Relaxed structures: Im-3m Li(110) on P63mc AlN(10-10)

7 cells of Li(110) on 4 of AlN(10-10), with [1-13] along [1-21-3]; the film is strained by +3.4% and −0.1% in the plane and −1.8% along its normal. The learned potential PET-MAD placed the film on the substrate, for up to three pairs of terminations. DFT then relaxed up to 6 Å on each side of the interface, with the rest of the substrate held and the rest of the film rigid, and the same atoms of each slab alone.

The strained slab of Im-3m Li(110) alone (Li35), relaxed in r2SCAN+rVV10:
35
Lattice="3.1016 4.9718 0 -9.3047 4.9718 0 0 0 23.04" pbc="T T F"
Li -0.855 3.149 6.808
Li -5.729 3.86 6.808
Li 1.803 4.57 6.808
Li -3.071 5.28 6.808
Li -7.945 5.99 6.808
Li -0.412 6.701 6.808
Li -5.286 7.411 6.808
Li -1.066 1.369 9.138
Li 1.593 2.789 9.138
Li -3.281 3.5 9.138
Li -0.623 4.92 9.138
Li -5.496 5.631 9.138
Li -2.838 7.051 9.138
Li -5.053 9.182 9.138
Li -0.84 3.141 11.517
Li -5.714 3.851 11.517
Li 1.818 4.561 11.517
Li -3.056 5.272 11.517
Li -7.93 5.982 11.517
Li -0.397 6.692 11.517
Li -5.271 7.402 11.517
Li -1.065 1.368 13.9
Li 1.594 2.789 13.9
Li -3.28 3.499 13.9
Li -0.622 4.92 13.9
Li -5.495 5.63 13.9
Li -2.837 7.05 13.9
Li -5.052 9.181 13.9
Li -0.854 3.148 16.232
Li -5.728 3.859 16.232
Li 1.804 4.569 16.232
Li -3.069 5.279 16.232
Li -7.943 5.99 16.232
Li -0.411 6.7 16.232
Li -5.285 7.41 16.232
